Relaxed structures: Sn2PSe2

In Sn2PSe2, a fraction x of the P atoms was replaced by As. Every composition used one cell of 15 atoms with 3 of these sites, and the atoms and the lattice relaxed.

Sn2PSe2 (C2/m), relaxed in rev-vdW-DF2 (VASP):
{"group": "C2/m", "cell": {"a": 6.776, "b": 3.912, "c": 9.531, "beta": 103.7}, "sites": [["P", "2a", 0, 0, 0], ["Se", "4i", 0.2186, 0, 0.6554], ["Sn", "4i", 0.1082, 0.5, 0.8245]]}

Sn6AsP2Se6 (C2/m), relaxed in r2SCAN+D3(BJ) (VASP):
{"group": "C2/m", "cell": {"a": 6.745, "b": 11.686, "c": 9.646, "beta": 103.42}, "sites": [["As", "2a", 0, 0, 0], ["P", "4g", 0, 0.3334, 0], ["Se", "4i", 0.2207, 0, 0.6624], ["Se", "8j", 0.2218, 0.3337, 0.6624], ["Sn", "4i", 0.1033, 0.5, 0.8255], ["Sn", "8j", 0.1117, 0.1695, 0.8255]]}

Sn2AsSe2 (C2/m), relaxed in rev-vdW-DF2 (VASP):
{"group": "C2/m", "cell": {"a": 6.895, "b": 3.979, "c": 9.556, "beta": 103.94}, "sites": [["As", "2a", 0, 0, 0], ["Se", "4i", 0.2161, 0, 0.6485], ["Sn", "4i", 0.1052, 0.5, 0.8153]]}
